Relaxed structures from a DFT study of interstitial H near the interface of Si3N4 on the polar faces of GaN

They can include metastable forms and reference structures, such as a clean host or a free molecule. Learned potentials proposed many of the starting structures, and made any amorphous part.

A periodic cell (Ga75H22N146Si50, charge +1), relaxed in r2SCAN:
293
Lattice="11.4786 0 0 -0.4415 11.4701 0 -0.2932 -0.2245 23.9293" pbc="T T T"
H 7.2 10.336 0.09
N 10.169 1.197 0.402
N 0.046 6.619 0.543
N 6.78 1.694 0.584
N 9.158 4.349 0.66
N 1.717 0.431 0.834
N 3.802 2.74 0.842
N 0.76 3.562 0.825
N 6.139 4.928 0.764
N 3.066 5.784 0.846
N 2.216 8.878 0.8
N 10.579 9.61 0.779
N 8.327 7.313 0.926
N 5.297 8.085 0.874
N 4.461 11.224 0.917
Ga 8.705 2.413 1.119
N 7.467 10.37 1.067
Ga 0.42 1.672 1.346
Ga 9.283 10.931 1.326
Ga 5.641 3.129 1.385
Ga 10.941 4.854 1.409
Ga 4.757 6.263 1.411
Ga 1.805 7.046 1.358
Ga 10.156 7.819 1.353
Ga 3.973 9.404 1.415
Ga 0.875 10.18 1.381
Ga 3.39 0.914 1.482
Ga 2.565 4.113 1.478
Ga 7.848 5.523 1.46
Ga 7.035 8.571 1.57
Ga 6.625 0.153 1.768
N 8.741 2.457 3.159
N 0.348 1.733 3.32
N 5.671 3.218 3.331
N 10.961 4.812 3.324
N 1.7 7.084 3.339
N 10.114 7.831 3.31
N 9.241 10.911 3.303
N 3.474 0.945 3.428
N 2.572 4 3.41
N 7.876 5.525 3.371
N 4.822 6.305 3.373
N 3.932 9.37 3.365
N 0.832 10.116 3.35
N 7.019 8.59 3.472
N 6.581 0.179 3.604
Ga 9.204 4.231 3.945
Ga 1.676 0.443 3.997
Ga 10.082 1.221 3.966
Ga 7.021 2.009 4.04
Ga 3.899 2.728 4.037
Ga 0.802 3.497 3.997
Ga 6.102 5.012 4.008
Ga 3.028 5.805 3.988
Ga -0.044 6.586 4.011
Ga 8.365 7.306 4.026
Ga 5.232 8.079 4.05
Ga 2.146 8.856 4.005
Ga 10.559 9.625 3.983
Ga 7.517 10.368 4.089
Ga 4.32 11.137 4.1
N 10.086 1.215 5.932
N 0.811 3.498 5.946
N 9.215 4.245 5.9
N 6.113 5.015 5.945
N 3.025 5.797 5.943
N 10.539 9.633 5.936
N 1.685 0.449 5.961
N 7.011 1.989 5.972
N 3.907 2.737 5.978
N -0.062 6.568 5.952
N 8.349 7.322 5.959
N 5.23 8.086 5.983
N 2.14 8.865 5.955
N 7.473 10.386 6.009
N 4.339 11.147 6.026
Ga 6.564 0.191 6.617
Ga 3.442 0.961 6.636
Ga 0.375 1.722 6.622
Ga 8.775 2.482 6.608
Ga 5.668 3.242 6.62
Ga 2.576 4.017 6.603
Ga 10.978 4.775 6.582
Ga 7.887 5.528 6.556
Ga 4.787 6.29 6.598
Ga 1.714 7.077 6.591
Ga 10.109 7.863 6.605
Ga 7.007 8.594 6.599
Ga 3.897 9.353 6.627
Ga 0.819 10.138 6.624
Ga 9.236 10.901 6.629
N 8.762 2.487 8.548
N 10.989 4.781 8.532
N 7.88 5.55 8.491
N 4.79 6.278 8.542
N 1.717 7.079 8.53
N 10.11 7.895 8.549
N 6.996 8.611 8.532
N 6.549 0.185 8.57
N 3.444 0.962 8.583
N 0.386 1.72 8.591
N 5.664 3.23 8.557
N 2.575 4.011 8.556
N 3.893 9.345 8.558
N 0.82 10.139 8.591
N 9.222 10.903 8.579
Ga 9.206 4.293 9.134
Ga -0.054 6.59 9.138
Ga 8.337 7.339 9.125
Ga 10.09 1.219 9.21
Ga 6.992 1.97 9.2
Ga 3.892 2.745 9.23
Ga 0.831 3.507 9.242
Ga 6.129 5.011 9.166
Ga 3.013 5.792 9.201
Ga 5.233 8.07 9.151
Ga 2.134 8.848 9.226
Ga 7.447 10.386 9.195
Ga 4.317 11.133 9.184
Ga 1.705 0.435 9.287
Ga 10.55 9.669 9.291
N 8.343 7.369 11.037
N 10.063 1.237 11.145
N 9.194 4.335 11.053
N 6.139 4.98 11.113
N 3.003 5.795 11.145
N -0.063 6.628 11.056
N 5.243 8.039 11.081
N 4.274 11.088 11.117
N 6.99 1.954 11.163
N 3.892 2.753 11.18
N 0.825 3.523 11.237
N 2.144 8.824 11.177
N 7.428 10.388 11.159
N 1.714 0.424 11.265
N 10.552 9.735 11.318
Ga 6.474 0.147 11.722
Ga 8.771 2.559 11.702
Ga 10.957 4.861 11.655
Ga 7.867 5.618 11.72
Ga 4.794 6.246 11.712
Ga 10.088 7.891 11.736
Ga 6.996 8.581 11.705
Ga 5.665 3.213 11.782
Ga 1.671 7.043 11.814
Ga 3.929 9.276 11.751
Ga 3.486 0.958 11.87
Ga 0.351 1.708 11.858
Ga 2.6 4.048 11.932
Ga 9.124 10.993 11.875
Ga 0.927 10.097 12.003
H 3.757 1.115 13.449
H 0.21 1.529 13.396
N 6.099 -0.013 13.554
N 8.935 2.949 13.551
N 10.785 5.194 13.585
N 8.072 5.774 13.635
N 5.008 6.1 13.607
N 9.989 7.816 13.635
N 6.977 8.284 13.595
N 1.393 7.121 13.737
N 4.055 8.677 13.74
N 2.946 4.274 13.808
N 9.018 -0.009 13.933
N 5.574 3.131 13.872
N 1.567 9.813 13.94
H -0.022 4.532 14.005
H 6.547 3.382 14.092
Si 9.139 4.57 14.082
H 4.257 9.617 14.119
Si 8.39 7.417 14.152
Si 5.492 7.609 14.198
Si -0.226 6.829 14.263
Si 4.553 4.648 14.363
H 0.443 2.672 14.454
Si 2.38 8.33 14.468
H 9.321 10.969 14.483
Si 5.597 1.324 14.575
Si 6.956 11.164 14.624
Si 8.825 1.71 14.709
N 0.546 3.403 15.163
Si 0.888 10.608 15.221
N 7.25 1.366 15.287
Si 2.172 3.905 15.278
N 1.521 0.813 15.498
N 10.66 10.657 15.644
N 9.189 4.325 15.75
N 4.652 0.461 15.904
N 10.086 1.837 15.907
N 3.365 2.739 15.862
N 5.69 7.645 15.911
N 8.453 7.849 15.863
N 6.59 10.171 15.944
N -0.397 6.768 16.013
N 4.709 4.833 16.097
Si 10.6 3.459 16.173
N 2.803 8.022 16.156
Si -0.106 0.81 16.26
Si 3.019 1.174 16.279
H 9.021 5.113 16.361
N 1.955 5.245 16.421
Si 7.029 8.582 16.46
N 1.272 10.023 16.85
Si 9.794 7.565 16.887
Si 4.373 7.923 16.905
Si 5.255 10.86 16.913
Si 4.541 3.341 16.985
H 6.415 2.044 17.083
Si 3.453 5.39 17.223
Si 0.491 5.738 17.154
Si -0.378 10.191 17.259
Si 2.493 9.156 17.541
N 4.227 9.579 17.513
N 11.056 4.202 17.618
N 5.694 2.361 17.738
N 2.601 1.333 17.937
H 6.783 6.061 17.875
N 10.289 8.908 17.904
N -0.146 0.309 17.982
N 9.378 6.434 18.097
N 4.073 6.7 18.118
N 6.815 0.113 18.192
N 3.512 3.993 18.218
N 7.054 8.764 18.183
H 2.003 0.614 18.315
H 8.759 2.126 18.577
N 0.585 6.724 18.59
Si 7.91 6.007 18.817
Si 2.684 2.718 18.94
Si 7.334 10.357 18.896
Si 10.043 3.883 19.05
N 9.62 2.197 19.118
Si 5.894 1.277 19.165
N 2.072 8.832 19.24
N 8.338 4.431 19.342
Si 10.356 0.678 19.39
Si 10.551 6.503 19.376
N 8.956 10.669 19.469
Si 10.079 9.291 19.59
Si 4.271 6.301 19.848
Si 6.474 8.135 19.762
Si 1.597 7.27 19.915
N 4.987 -0.057 20.02
N 1.306 3.034 19.955
N 10.909 4.966 20.085
N 3.807 2.286 20.153
N 5.428 4.905 20.186
N 2.557 5.867 20.268
N 7.492 6.878 20.282
N 9.893 7.78 20.311
N 4.881 7.939 20.338
N 6.396 2.462 20.404
Si 7.101 4.042 20.436
N 6.619 9.765 20.371
Si 1.678 10.052 20.446
N -0.047 9.911 20.492
N 2.164 0.311 20.564
Si 1.12 4.661 20.596
Si 4.88 3.378 20.766
Si 3.789 0.732 20.868
Si 4.775 9.825 20.912
Si 1.142 1.61 21.033
H -0.394 10.701 21.048
N 11.012 0.952 21.102
N 0.692 7.378 21.549
Si 8.7 7.405 21.479
H 0.146 8.236 21.503
N 3.044 9.727 21.517
H 7.669 0.984 21.738
Si 7.332 10.163 21.92
N 8.424 0.357 22.038
N 7.361 4.292 22.175
N 0.782 4.84 22.313
N 8.245 8.8 22.339
N 4.498 3.68 22.422
N 9.544 6.041 22.372
H 2.941 10.121 22.447
N 4.143 1.008 22.533
Si 9.847 1.281 22.45
N 1.678 2.31 22.527
N 10.136 3.046 22.505
N 5.64 10.424 22.479
H 5.532 6.15 22.602
Si -0.156 6.246 22.642
Si 8.97 4.404 22.817
Si 5.792 4.737 22.94
Si 0.386 3.368 23.032
Si 3.387 2.472 23.05
Si 5.363 0.217 23.406
H 1.936 8.616 23.707
H 10.202 9.371 23.688
H 7.979 7.233 23.846
H 5.059 7.885 23.783

A periodic cell (Ga75H22N146Si50, charge -1), relaxed in r2SCAN:
293
Lattice="11.4786 0 0 -0.4415 11.4701 0 -0.2932 -0.2245 23.9293" pbc="T T T"
H 7.254 10.285 0.024
N 10.175 1.224 0.456
N 0.039 6.619 0.542
N 9.202 4.393 0.691
N 7.006 1.953 0.815
N 3.849 2.703 0.842
N 0.778 3.56 0.837
N 6.153 4.956 0.774
N 2.176 8.846 0.828
N 10.547 9.626 0.785
N 4.315 11.076 0.781
N 1.695 0.424 0.851
N 3.067 5.763 0.878
N 8.314 7.341 0.934
N 5.274 8.064 0.886
N 7.427 10.391 1.013
Ga 8.753 2.491 1.248
Ga 10.145 7.827 1.343
Ga 9.241 10.965 1.313
Ga 6.537 0.259 1.444
Ga 3.387 0.891 1.446
Ga 0.414 1.676 1.357
Ga 5.7 3.159 1.409
Ga 10.966 4.868 1.415
Ga 4.771 6.242 1.398
Ga 1.79 7.018 1.355
Ga 0.85 10.173 1.381
Ga 2.594 4.07 1.465
Ga 7.861 5.544 1.462
Ga 3.927 9.325 1.484
Ga 7.007 8.601 1.552
N 0.365 1.735 3.341
N 8.805 2.497 3.276
N 10.977 4.825 3.342
N 1.7 7.082 3.35
N 10.114 7.839 3.312
N 9.227 10.93 3.299
N 6.54 0.186 3.404
N 3.483 0.939 3.405
N 5.661 3.25 3.376
N 2.579 3.992 3.412
N 7.885 5.54 3.386
N 4.825 6.307 3.38
N 3.917 9.354 3.409
N 0.822 10.114 3.361
N 7.009 8.603 3.461
Ga 1.69 0.443 3.983
Ga 10.1 1.229 3.991
Ga 7.02 1.987 3.957
Ga 3.908 2.724 4.029
Ga 0.811 3.502 3.999
Ga 9.221 4.259 3.983
Ga 6.109 5.021 4.019
Ga 3.034 5.799 3.975
Ga -0.043 6.595 4.014
Ga 8.359 7.327 4.014
Ga 2.129 8.853 4.017
Ga 10.538 9.639 3.973
Ga 7.463 10.418 4.003
Ga 5.236 8.073 4.053
Ga 4.351 11.148 4.053
N 7.012 1.981 5.933
N 9.221 4.269 5.938
N 3.027 5.8 5.946
N 10.533 9.642 5.936
N 1.693 0.451 5.961
N 10.099 1.218 5.958
N 3.906 2.737 5.982
N 0.815 3.505 5.957
N 6.119 5.027 5.964
N -0.06 6.577 5.965
N 8.348 7.339 5.959
N 5.231 8.089 5.99
N 2.135 8.869 5.969
N 7.458 10.408 5.959
N 4.347 11.153 6
Ga 6.564 0.203 6.6
Ga 3.45 0.96 6.625
Ga 0.385 1.726 6.625
Ga 8.767 2.487 6.587
Ga 5.677 3.238 6.595
Ga 2.582 4.019 6.603
Ga 10.986 4.783 6.593
Ga 7.888 5.548 6.564
Ga 4.787 6.294 6.602
Ga 1.719 7.08 6.595
Ga 10.108 7.873 6.602
Ga 7.007 8.62 6.577
Ga 3.899 9.365 6.613
Ga 0.814 10.145 6.62
Ga 9.22 10.905 6.61
N 8.761 2.494 8.54
N 5.667 3.236 8.547
N 10.997 4.787 8.545
N 7.88 5.563 8.502
N 4.789 6.286 8.55
N 1.722 7.085 8.538
N 6.996 8.626 8.521
N 6.549 0.193 8.563
N 3.447 0.966 8.582
N 0.392 1.726 8.599
N 2.581 4.017 8.563
N 10.111 7.902 8.552
N 3.893 9.354 8.552
N 0.819 10.144 8.592
N 9.216 10.906 8.572
Ga 9.208 4.299 9.128
Ga -0.05 6.598 9.142
Ga 8.335 7.353 9.122
Ga 5.234 8.08 9.147
Ga 10.089 1.225 9.198
Ga 6.993 1.979 9.192
Ga 3.899 2.75 9.23
Ga 0.838 3.512 9.25
Ga 6.128 5.016 9.165
Ga 3.016 5.798 9.212
Ga 2.136 8.856 9.23
Ga 7.444 10.396 9.193
Ga 4.319 11.138 9.182
Ga 1.708 0.438 9.288
Ga 10.549 9.678 9.288
N 9.199 4.342 11.049
N 8.341 7.379 11.034
N 10.064 1.241 11.136
N 6.139 4.986 11.116
N -0.057 6.634 11.059
N 5.241 8.046 11.082
N 4.275 11.093 11.116
N 6.99 1.967 11.158
N 3.894 2.76 11.185
N 0.832 3.527 11.246
N 3.007 5.801 11.158
N 2.147 8.831 11.185
N 7.427 10.395 11.16
N 1.713 0.424 11.265
N 10.555 9.743 11.318
Ga 6.473 0.162 11.718
Ga 8.774 2.565 11.696
Ga 10.962 4.866 11.657
Ga 7.871 5.625 11.717
Ga 4.798 6.253 11.728
Ga 10.09 7.897 11.73
Ga 6.992 8.587 11.71
Ga 5.665 3.221 11.797
Ga 1.675 7.051 11.831
Ga 3.931 9.283 11.768
Ga 3.482 0.962 11.875
Ga 0.352 1.71 11.859
Ga 9.126 11 11.877
Ga 2.605 4.056 11.956
Ga 0.931 10.1 12.025
H 3.709 1.105 13.447
H 0.214 1.525 13.397
N 6.103 0.021 13.547
N 8.95 2.95 13.542
N 10.792 5.197 13.583
N 8.082 5.776 13.628
N 5.015 6.106 13.621
N 9.991 7.82 13.62
N 6.974 8.278 13.595
N 1.396 7.124 13.75
N 2.942 4.299 13.83
N 4.057 8.681 13.756
N 9.03 -0.01 13.927
N 5.574 3.144 13.887
H -0.014 4.539 14.01
N 1.57 9.806 13.966
H 6.546 3.4 14.104
Si 9.148 4.571 14.079
Si 8.395 7.422 14.148
H 4.253 9.616 14.148
Si 5.49 7.613 14.224
Si -0.229 6.836 14.268
Si 4.546 4.668 14.402
H 0.472 2.677 14.468
Si 2.385 8.324 14.508
H 9.328 10.966 14.484
Si 5.616 1.343 14.598
Si 6.961 11.178 14.614
Si 8.847 1.715 14.707
N 0.558 3.415 15.17
N 7.272 1.376 15.281
Si 2.181 3.93 15.315
Si 0.904 10.595 15.26
N 1.538 0.804 15.509
N 9.19 4.316 15.741
N 10.676 10.654 15.669
N 8.463 7.871 15.841
N 4.664 0.463 15.9
N 10.109 1.834 15.896
N 3.372 2.743 15.857
N 5.689 7.649 15.933
N 6.577 10.172 15.907
N -0.417 6.775 16.005
N 4.69 4.851 16.13
Si 10.607 3.46 16.174
N 2.808 8.018 16.188
Si -0.086 0.81 16.279
Si 3.033 1.181 16.289
H 9.021 5.1 16.36
Si 7.038 8.597 16.44
N 1.952 5.251 16.469
Si 9.783 7.582 16.901
N 1.282 10.008 16.895
Si 5.266 10.852 16.916
Si 4.539 3.347 17
Si 4.377 7.886 16.968
H 6.43 2.057 17.064
Si 0.471 5.754 17.162
Si 3.439 5.4 17.327
Si -0.371 10.198 17.294
N 4.239 9.578 17.519
N 11.042 4.211 17.613
Si 2.508 9.147 17.609
N 5.703 2.355 17.717
N 2.619 1.331 17.942
H 6.734 6.053 17.852
N 10.266 8.932 17.925
N -0.129 0.326 17.996
N 9.322 6.435 18.074
N 7.131 8.804 18.138
N 6.869 0.122 18.151
N 3.51 3.957 18.227
N 4.057 6.708 18.206
H 2.077 0.582 18.343
N 0.482 6.806 18.543
H 8.707 2.108 18.713
Si 7.856 5.98 18.798
Si 7.413 10.39 18.867
Si 2.659 2.712 18.962
Si 10.015 3.883 19.038
Si 5.935 1.26 19.141
N 9.632 2.198 19.124
N 8.313 4.41 19.309
N 2.087 8.816 19.334
Si 10.387 0.695 19.42
Si 10.49 6.503 19.355
N 9.013 10.692 19.498
Si 10.114 9.296 19.641
Si 6.525 8.185 19.693
N 4.983 -0.055 19.939
N 1.24 2.983 19.943
Si 1.528 7.221 19.887
N 10.861 4.973 20.063
N 2.358 5.733 20.065
Si 4.259 6.34 20.148
N 3.762 2.308 20.191
N 5.488 4.86 20.188
N 7.47 6.882 20.249
N 4.921 8.079 20.181
N 9.871 7.775 20.313
N 6.703 9.811 20.312
N 6.396 2.424 20.373
Si 7.101 4.001 20.433
N 2.148 0.294 20.516
Si 1.063 4.633 20.557
N -0.023 9.875 20.601
Si 1.729 10.035 20.587
Si 3.778 0.727 20.807
Si 4.901 3.354 20.763
Si 4.816 9.763 20.781
N 11.002 0.922 21.146
Si 1.14 1.583 21.054
H -0.38 10.694 21.11
Si 8.674 7.378 21.472
H 0.168 8.237 21.537
H 4.031 6.382 21.614
N 0.69 7.361 21.557
N 3.159 9.88 21.674
Si 7.282 10.111 21.917
N 8.385 0.296 22.158
N 7.409 4.216 22.177
N 0.75 4.816 22.296
N 8.21 8.752 22.341
N 4.549 3.63 22.434
N 9.534 6.026 22.371
N 5.556 10.169 22.4
H 7.576 0.846 22.47
N 4.088 0.928 22.486
Si 9.823 1.254 22.499
N 1.691 2.295 22.538
N 10.144 3.018 22.533
H 5.696 6.114 22.609
Si -0.169 6.229 22.629
Si 8.992 4.376 22.833
Si 5.849 4.691 22.938
Si 3.446 2.404 23.041
Si 0.399 3.348 23.037
Si 4.067 10.816 22.952
H 1.941 8.62 23.734
H 10.176 9.384 23.692
H 5.015 7.888 23.794
H 7.968 7.262 23.851

A periodic cell (Ga75H22N146Si50, charge -1), relaxed in r2SCAN:
293
Lattice="11.4786 0 0 -0.4415 11.4701 0 -0.2932 -0.2245 23.9293" pbc="T T T"
H 7.355 10.227 0.043
N 10.168 1.215 0.45
N 0.047 6.621 0.536
N 9.201 4.394 0.682
N 4.307 11.113 0.73
N 1.694 0.422 0.844
N 7.014 1.955 0.794
N 3.861 2.681 0.778
N 0.778 3.55 0.824
N 6.162 4.972 0.787
N 2.189 8.851 0.835
N 10.555 9.628 0.788
N 3.085 5.764 0.87
N 8.326 7.351 0.944
N 5.302 8.064 0.997
N 7.443 10.39 1.034
Ga 8.757 2.491 1.243
Ga 0.412 1.669 1.349
Ga 1.806 7.02 1.347
Ga 10.154 7.829 1.345
Ga 9.252 10.967 1.33
Ga 6.537 0.257 1.414
Ga 3.387 0.898 1.432
Ga 5.701 3.155 1.383
Ga 2.61 4.058 1.422
Ga 10.971 4.865 1.404
Ga 4.776 6.245 1.439
Ga 0.859 10.173 1.385
Ga 7.874 5.557 1.464
Ga 3.942 9.356 1.479
Ga 7.036 8.607 1.602
N 0.367 1.737 3.332
N 8.81 2.501 3.267
N 10.984 4.828 3.33
N 1.709 7.085 3.342
N 10.124 7.844 3.314
N 9.238 10.935 3.31
N 6.545 0.19 3.383
N 3.486 0.946 3.391
N 5.665 3.253 3.355
N 2.587 3.991 3.381
N 7.894 5.546 3.388
N 4.828 6.306 3.407
N 3.924 9.37 3.407
N 0.827 10.119 3.361
N 7.026 8.611 3.501
Ga 7.023 1.989 3.942
Ga 1.696 0.448 3.976
Ga 10.105 1.236 3.991
Ga 3.914 2.73 4.015
Ga 0.821 3.505 3.981
Ga 9.228 4.262 3.977
Ga 6.119 5.018 4.017
Ga 3.034 5.795 3.971
Ga -0.034 6.598 4.007
Ga 8.373 7.329 4.027
Ga 2.138 8.858 4.01
Ga 10.546 9.642 3.977
Ga 7.469 10.432 4.01
Ga 4.357 11.16 4.047
Ga 5.24 8.082 4.054
N 7.017 1.988 5.921
N 0.82 3.511 5.942
N 9.227 4.274 5.931
N 3.028 5.802 5.941
N 10.538 9.648 5.938
N 1.697 0.458 5.953
N 10.103 1.225 5.956
N 3.911 2.744 5.969
N 6.127 5.03 5.961
N -0.055 6.583 5.957
N 8.357 7.344 5.967
N 5.234 8.098 5.992
N 2.14 8.876 5.962
N 7.463 10.421 5.963
N 4.353 11.164 5.993
Ga 6.567 0.214 6.598
Ga 3.455 0.968 6.615
Ga 0.39 1.734 6.616
Ga 8.77 2.494 6.582
Ga 5.683 3.242 6.586
Ga 2.586 4.023 6.593
Ga 10.992 4.789 6.584
Ga 7.895 5.551 6.561
Ga 4.792 6.299 6.59
Ga 1.723 7.087 6.586
Ga 10.116 7.879 6.602
Ga 7.013 8.629 6.572
Ga 3.902 9.376 6.606
Ga 0.819 10.152 6.614
Ga 9.226 10.914 6.611
N 8.763 2.503 8.536
N 5.672 3.241 8.537
N 10.999 4.796 8.537
N 7.886 5.571 8.497
N 4.794 6.294 8.538
N 1.723 7.097 8.528
N 7.002 8.637 8.516
N 3.895 9.367 8.545
N 6.551 0.203 8.559
N 3.45 0.973 8.57
N 0.393 1.734 8.59
N 2.582 4.023 8.552
N 10.117 7.911 8.55
N 0.821 10.153 8.585
N 9.219 10.915 8.571
Ga 9.211 4.308 9.126
Ga -0.047 6.607 9.137
Ga 8.339 7.361 9.115
Ga 5.238 8.092 9.131
Ga 10.091 1.234 9.195
Ga 6.997 1.987 9.19
Ga 3.902 2.756 9.214
Ga 0.837 3.519 9.238
Ga 6.134 5.022 9.151
Ga 3.017 5.807 9.19
Ga 2.139 8.867 9.222
Ga 7.446 10.407 9.191
Ga 4.322 11.15 9.178
Ga 1.71 0.447 9.278
Ga 10.552 9.688 9.286
N 9.201 4.355 11.047
N 8.346 7.389 11.027
N 10.064 1.252 11.133
N 6.144 4.995 11.1
N 3.004 5.814 11.132
N -0.056 6.646 11.054
N 5.245 8.063 11.063
N 4.278 11.107 11.112
N 6.995 1.975 11.156
N 3.897 2.766 11.166
N 0.826 3.535 11.232
N 2.147 8.845 11.178
N 7.426 10.412 11.158
N 1.713 0.434 11.252
N 10.556 9.754 11.316
Ga 6.471 0.174 11.731
Ga 8.778 2.578 11.695
Ga 10.963 4.879 11.655
Ga 7.871 5.637 11.716
Ga 4.798 6.268 11.685
Ga 10.091 7.908 11.728
Ga 6.998 8.6 11.695
Ga 0.353 1.717 11.85
Ga 5.667 3.229 11.779
Ga 1.678 7.063 11.818
Ga 3.933 9.296 11.754
Ga 3.48 0.973 11.87
Ga 2.602 4.063 11.913
Ga 9.126 11.01 11.877
Ga 0.932 10.115 12.02
H 3.676 1.114 13.44
H 0.222 1.519 13.387
N 8.968 2.964 13.541
N 6.088 0.036 13.562
N 10.796 5.22 13.583
N 8.083 5.793 13.63
N 5.011 6.126 13.571
N 9.992 7.838 13.622
N 6.982 8.296 13.577
N 1.4 7.148 13.736
N 4.061 8.7 13.737
N 2.936 4.303 13.78
N 9.028 -0.004 13.931
N 5.574 3.16 13.866
H -0.014 4.555 14.006
N 1.575 9.831 13.967
H 6.544 3.421 14.083
Si 9.154 4.588 14.078
H 4.267 9.633 14.128
Si 8.396 7.443 14.152
Si 5.496 7.627 14.185
Si 4.54 4.683 14.332
Si -0.222 6.86 14.264
H 0.449 2.666 14.452
Si 2.387 8.35 14.489
H 9.324 10.967 14.483
Si 5.62 1.361 14.62
Si 6.952 11.189 14.629
Si 8.858 1.722 14.701
N 0.55 3.414 15.141
N 7.282 1.4 15.267
Si 2.171 3.927 15.257
Si 0.927 10.619 15.274
N 1.551 0.826 15.52
N 9.199 4.334 15.741
N 10.7 10.661 15.683
N 3.383 2.781 15.832
N 10.114 1.844 15.899
N 5.696 7.654 15.888
N 8.459 7.901 15.851
N 6.558 10.192 15.919
N 4.677 0.514 15.955
N 4.68 4.901 16.045
N -0.403 6.815 16.007
Si 10.613 3.471 16.169
N 2.804 8.041 16.171
Si -0.078 0.822 16.288
Si 3.039 1.229 16.307
H 9.034 5.119 16.36
N 1.924 5.272 16.386
Si 7.017 8.62 16.445
H 6.56 2.274 16.927
Si 4.568 3.409 16.948
Si 9.793 7.621 16.895
Si 4.384 7.941 16.89
N 1.314 10.045 16.919
Si 5.283 10.905 17.004
Si 0.474 5.771 17.147
Si 3.427 5.438 17.165
Si -0.345 10.219 17.313
N 4.26 9.573 17.515
N 5.844 2.544 17.607
N 11.057 4.233 17.603
Si 2.537 9.183 17.634
H 6.801 6.051 17.798
N 2.565 1.464 17.931
N 10.309 8.937 17.943
N -0.123 0.345 18
N 6.998 0.192 18.109
N 9.379 6.469 18.077
N 4.063 6.709 18.093
N 7.026 8.795 18.147
N 3.517 4.051 18.175
H 2.102 0.688 18.383
N 0.58 6.761 18.579
H 8.741 2.133 18.65
Si 7.896 6.036 18.779
Si 2.627 2.83 18.943
Si 7.385 10.392 18.913
Si 6.007 1.384 18.99
Si 10.046 3.903 19.047
N 9.638 2.222 19.121
N 8.347 4.466 19.319
Si 10.375 0.704 19.411
Si 10.537 6.541 19.37
N 2.117 8.829 19.359
N 4.867 0.274 19.479
N 9.015 10.7 19.495
Si 6.424 8.213 19.737
Si 10.103 9.317 19.653
Si 4.26 6.156 19.782
N 1.168 3.016 19.913
Si 1.593 7.242 19.924
N 10.894 5.005 20.07
N 5.433 4.889 20.162
N 2.532 5.81 20.241
N 7.451 6.903 20.216
N 3.591 2.514 20.302
N 6.385 2.513 20.302
N 4.857 7.737 20.342
N 9.869 7.791 20.33
N 6.718 9.768 20.32
Si 7.109 4.068 20.412
N 2.186 0.302 20.484
Si 3.832 0.844 20.588
Si 1.069 4.63 20.601
N -0.024 9.881 20.605
Si 1.716 10.054 20.594
Si 4.901 3.374 20.764
Si 1.147 1.575 21.03
N 10.993 0.915 21.138
H -0.384 10.701 21.113
N 0.696 7.339 21.545
Si 8.644 7.361 21.461
H 0.174 8.217 21.513
Si 4.328 8.643 21.707
N 2.969 9.763 21.829
Si 7.164 9.998 21.914
N 8.312 0.21 22.205
N 7.386 4.28 22.163
N 4.169 0.91 22.319
N 0.751 4.802 22.315
N 4.6 3.613 22.448
N 9.539 6.013 22.358
N 8.123 8.668 22.391
Si 9.779 1.209 22.494
N 1.69 2.273 22.519
N 10.116 2.996 22.52
N 5.417 9.835 22.493
H 7.536 0.787 22.555
H 5.573 6.1 22.585
Si -0.176 6.22 22.633
H 3.938 7.557 22.635
Si 8.983 4.376 22.824
Si 4.027 10.82 22.881
Si 3.473 2.367 22.962
Si 0.386 3.312 23.027
Si 5.838 4.703 22.964
H 1.948 8.655 23.742
H 10.191 9.392 23.696
H 7.967 7.326 23.863
H 5.054 7.869 23.909
